Relaxed surfaces of ZnAl2O4 (Fd-3m)

Miller indices refer to the conventional cell with roughly a = 8.1 Å. A slab's termination, or an adsorbate's site, needn't be the most stable one. Unless it was free, the lattice is the bulk crystal's, which may come from another functional.

A (100) slab with H2O added as an adsorbate (Al16H2O33Zn8), relaxed in r2SCAN with the first 29 atoms held:
59
Lattice="8.079 0 0 0 8.079 0 0 0 22.019" pbc="T T F"
Zn 1.01 7.069 6.246
O 7.876 0.203 6.623
O 1.813 2.14 6.603
O 0.207 3.919 6.603
O 2.223 5.856 6.623
O 5.939 6.266 6.603
O 4.16 7.872 6.603
Al 5.953 0.018 6.838
O 6.21 1.869 6.844
Al 8.061 2.126 6.838
Al 2.038 3.934 6.838
O 3.889 4.19 6.844
Al 4.145 6.041 6.838
Zn 3.046 1.026 7.55
Zn 7.053 5.033 7.55
O 6.202 0.114 8.685
O 7.965 1.877 8.685
Al 6.044 2.035 8.685
Al 4.055 4.024 8.685
O 2.133 4.183 8.685
O 3.896 5.946 8.685
O 4.147 2.128 8.816
O 5.951 3.932 8.816
O 0.131 6.19 8.82
O 1.889 7.948 8.82
Al 8.067 0.012 8.861
Al 2.032 6.047 8.861
Zn 1.01 3.03 9.76
Zn 5.049 7.069 9.76
Al 4.051 2.016 10.697
O 5.941 2.137 10.664
O 4.157 3.922 10.675
Al 6.063 4.028 10.697
O 1.905 6.174 10.704
O 0.11 7.968 10.713
O 3.917 0.124 10.826
O 2.158 1.905 10.824
O 7.954 4.162 10.826
O 6.173 5.921 10.824
Al 0.006 6.074 10.823
Al 2.005 8.072 10.823
Zn 3.016 5.063 11.865
Zn 7.056 1.022 11.964
O 2.196 0.161 12.691
Al 1.933 1.995 12.651
Al 0.067 4.038 12.661
O 7.918 5.882 12.691
Al 6.084 6.145 12.651
Al 4.041 8.012 12.661
O 3.894 1.877 12.753
O 6.201 4.184 12.753
O 0.146 2.225 12.899
O 5.853 7.932 12.899
O 1.907 3.855 12.955
O 4.223 6.172 12.956
Zn 4.813 3.265 13.541
H 3.907 5.247 14.349
H 2.83 4.168 14.358
O 3.715 4.364 14.783

A (100) slab with H2O added as an adsorbate (Al16H2O33Zn8), relaxed in r2SCAN with the first 29 atoms held:
59
Lattice="8.079 0 0 0 8.079 0 0 0 22.019" pbc="T T F"
Zn 1.01 7.069 6.246
O 7.876 0.203 6.623
O 1.813 2.14 6.603
O 0.207 3.919 6.603
O 2.223 5.856 6.623
O 5.939 6.266 6.603
O 4.16 7.872 6.603
Al 5.953 0.018 6.838
O 6.21 1.869 6.844
Al 8.061 2.126 6.838
Al 2.038 3.934 6.838
O 3.889 4.19 6.844
Al 4.145 6.041 6.838
Zn 3.046 1.026 7.55
Zn 7.053 5.033 7.55
O 6.202 0.114 8.685
O 7.965 1.877 8.685
Al 6.044 2.035 8.685
Al 4.055 4.024 8.685
O 2.133 4.183 8.685
O 3.896 5.946 8.685
O 4.147 2.128 8.816
O 5.951 3.932 8.816
O 0.131 6.19 8.82
O 1.889 7.948 8.82
Al 8.067 0.012 8.861
Al 2.032 6.047 8.861
Zn 1.01 3.03 9.76
Zn 5.049 7.069 9.76
Al 4.025 1.998 10.614
O 5.919 2.133 10.697
O 4.164 3.892 10.692
Al 6.082 4.035 10.691
O 1.91 6.164 10.703
O 0.108 7.966 10.7
O 2.177 1.904 10.847
O 6.17 5.915 10.811
Al 0.013 6.059 10.836
Al 2 8.058 10.835
O 3.927 0.151 10.852
O 7.954 4.149 10.873
Zn 3.016 5.047 11.938
Zn 7.088 0.983 11.973
Al 6.037 6.167 12.638
O 2.147 0.125 12.666
Al 1.914 1.984 12.693
O 7.884 5.938 12.681
Al 4.001 7.977 12.708
Al 0.079 4.042 12.79
O 6.197 4.213 12.77
O 0.126 2.2 12.934
O 1.927 3.814 12.911
O 4.221 6.176 12.921
O 5.835 7.954 12.906
O 3.788 1.763 13.094
Zn 5.008 3.012 13.268
H 0.22 5.467 14.551
O 0.157 4.52 14.791
H 1.072 4.258 14.963

A (100) slab with NH3 added as an adsorbate (Al16H3NO32Zn8), relaxed in r2SCAN with the first 29 atoms held:
60
Lattice="8.079 0 0 0 8.079 0 0 0 22.019" pbc="T T F"
Zn 1.01 7.069 6.246
O 7.876 0.203 6.623
O 1.813 2.14 6.603
O 0.207 3.919 6.603
O 2.223 5.856 6.623
O 5.939 6.266 6.603
O 4.16 7.872 6.603
Al 5.953 0.018 6.838
O 6.21 1.869 6.844
Al 8.061 2.126 6.838
Al 2.038 3.934 6.838
O 3.889 4.19 6.844
Al 4.145 6.041 6.838
Zn 3.046 1.026 7.55
Zn 7.053 5.033 7.55
O 6.202 0.114 8.685
O 7.965 1.877 8.685
Al 6.044 2.035 8.685
Al 4.055 4.024 8.685
O 2.133 4.183 8.685
O 3.896 5.946 8.685
O 4.147 2.128 8.816
O 5.951 3.932 8.816
O 0.131 6.19 8.82
O 1.889 7.948 8.82
Al 8.067 0.012 8.861
Al 2.032 6.047 8.861
Zn 1.01 3.03 9.76
Zn 5.049 7.069 9.76
Al 4.052 2.02 10.697
O 5.943 2.136 10.66
O 4.154 3.925 10.674
Al 6.059 4.027 10.697
O 1.906 6.173 10.709
O 0.111 7.968 10.716
O 3.918 0.127 10.823
O 2.156 1.901 10.82
O 7.953 4.161 10.823
O 6.178 5.924 10.82
Al 0.008 6.073 10.823
Al 2.006 8.071 10.823
Zn 3.013 5.064 11.893
Zn 7.054 1.025 11.96
Al 1.937 2.002 12.642
Al 6.076 6.142 12.642
O 2.203 0.167 12.699
O 3.904 1.887 12.738
Al 0.068 4.032 12.652
O 6.192 4.176 12.739
O 7.912 5.876 12.699
Al 4.047 8.01 12.652
O 0.145 2.22 12.911
O 4.229 6.174 12.95
O 5.859 7.934 12.911
O 1.904 3.849 12.95
Zn 4.773 3.304 13.547
H 2.814 4.13 14.713
H 3.967 5.267 14.713
N 3.79 4.294 14.989
H 3.927 4.153 15.981

A (100) slab with NH3 added as an adsorbate (Al16H3NO32Zn8), relaxed in r2SCAN with the first 29 atoms held:
60
Lattice="8.079 0 0 0 8.079 0 0 0 22.019" pbc="T T F"
Zn 1.01 7.069 6.246
O 7.876 0.203 6.623
O 1.813 2.14 6.603
O 0.207 3.919 6.603
O 2.223 5.856 6.623
O 5.939 6.266 6.603
O 4.16 7.872 6.603
Al 5.953 0.018 6.838
O 6.21 1.869 6.844
Al 8.061 2.126 6.838
Al 2.038 3.934 6.838
O 3.889 4.19 6.844
Al 4.145 6.041 6.838
Zn 3.046 1.026 7.55
Zn 7.053 5.033 7.55
O 6.202 0.114 8.685
O 7.965 1.877 8.685
Al 6.044 2.035 8.685
Al 4.055 4.024 8.685
O 2.133 4.183 8.685
O 3.896 5.946 8.685
O 4.147 2.128 8.816
O 5.951 3.932 8.816
O 0.131 6.19 8.82
O 1.889 7.948 8.82
Al 8.067 0.012 8.861
Al 2.032 6.047 8.861
Zn 1.01 3.03 9.76
Zn 5.049 7.069 9.76
Al 4.023 1.994 10.603
O 5.917 2.13 10.698
O 4.163 3.887 10.698
Al 6.088 4.033 10.693
O 1.912 6.163 10.701
O 0.106 7.964 10.7
O 2.18 1.903 10.847
O 6.167 5.915 10.809
Al 0.014 6.051 10.844
Al 1.996 8.056 10.837
O 3.93 0.153 10.856
O 7.953 4.142 10.879
Zn 3.009 5.054 11.943
Zn 7.089 0.985 11.975
Al 6.044 6.171 12.634
O 2.143 0.119 12.663
Al 1.911 1.985 12.692
O 7.881 5.927 12.682
Al 3.998 7.978 12.712
Al 0.087 4.062 12.832
O 6.179 4.216 12.776
O 0.127 2.194 12.944
O 1.93 3.816 12.908
O 4.223 6.177 12.932
O 5.835 7.957 12.911
O 3.767 1.751 13.142
Zn 4.95 3.04 13.224
N 0.109 4.306 14.895
H 0.889 4.942 15.025
H 7.374 4.721 15.331
H 0.322 3.434 15.364
